Crystal record: Hf3S4Te2 (P3m1)

Hf3S4Te2 was built from Zr3S4Te2 (P3m1; itself a constructed crystal) by replacing Zr by Hf.

Method
We optimised the atoms and lattice with plane-wave r2SCAN+D3(BJ) in VASP, keeping the symmetry. We then ran the hybrid HSE06+D3(BJ) (VASP) and LDA (GPAW) on the result. For comparison we relaxed it with rev-vdW-DF2 (VASP).

Computing times, on virtual CPUs of a shared Intel Xeon server
Method | k-points | One run
r2SCAN+D3(BJ) (VASP) | 9×9×2 | not given
r2SCAN+D3(BJ) (GPAW) | 9×9×2 | 2.5 min on 8 CPUs
rev-vdW-DF2 (VASP) | 9×9×2 | not given
LDA (GPAW) | 9×9×2 | 3.3 min on 2 CPUs
v2-sregTM (VASP) | 9×9×2 | not given
MS2 (VASP) | 9×9×2 | not given
HSE06+D3(BJ) (VASP) | 8×8×2 | not given
One run is the wall time to compute the 9-atom cell from scratch, at fixed geometry with those k-points, plus any analysis of its bands, orbitals and charges, which differs between methods. HSE06+D3(BJ) (VASP) takes its exact exchange from every second k-point along each axis.

The formation energy's elemental references include the S8 molecule. HSE06+D3(BJ) tends to make a metal's bands too wide and its moments too large, so a GGA is often nearer to measurement. The density of states is a broadened average over interpolated bands, and can be 20% or more from the value at the Fermi level itself.

Structure
The crystal is trigonal (P3m1). Its primitive cell in extended XYZ format, in Å:
9
Lattice="3.7198 0 0 -1.8599 3.2215 0 0 0 18.6525" pbc="T T T"
S 0 2.148 1.544
S 1.86 1.074 4.552
S 1.86 1.074 10.977
S 1.86 1.074 17.415
Hf 0 0 0.155
Hf 0 0 5.865
Hf 0 0 12.298
Te 0 2.148 7.769
Te 0 2.148 14.2

Properties
Formation energy (eV/atom): r2SCAN+D3(BJ) gives −1.567, rev-vdW-DF2 gives −1.409
Volume per atom (Å³): r2SCAN+D3(BJ) gives 24.84, rev-vdW-DF2 gives 24.50
Density of states at E_F (states/eV per atom): r2SCAN+D3(BJ) gives 0.19, HSE06+D3(BJ) gives 0.10, rev-vdW-DF2 gives 0.26, LDA gives 0.26

It has no band gap in r2SCAN+D3(BJ), and the states at the Fermi level are mainly Hf d. It has none in HSE06+D3(BJ) either.